Relaxed crystal structures

MnO2 (P42/mnm), relaxed in PBEsol:
{"group": "P4_2/mnm", "cell": {"a": 4.37, "c": 2.831}, "sites": [["Mn", "2a", 0, 0, 0], ["O", "4f", 0.3041, 0.3041, 0]]}

RbOF (I4mm), relaxed in r2SCAN:
{"group": "I4mm", "cell": {"a": 4.023, "c": 7.113}, "sites": [["Rb", "2a", 0, 0, 0], ["O", "2a", 0, 0, 0.3888], ["F", "2a", 0, 0, 0.5985]]}
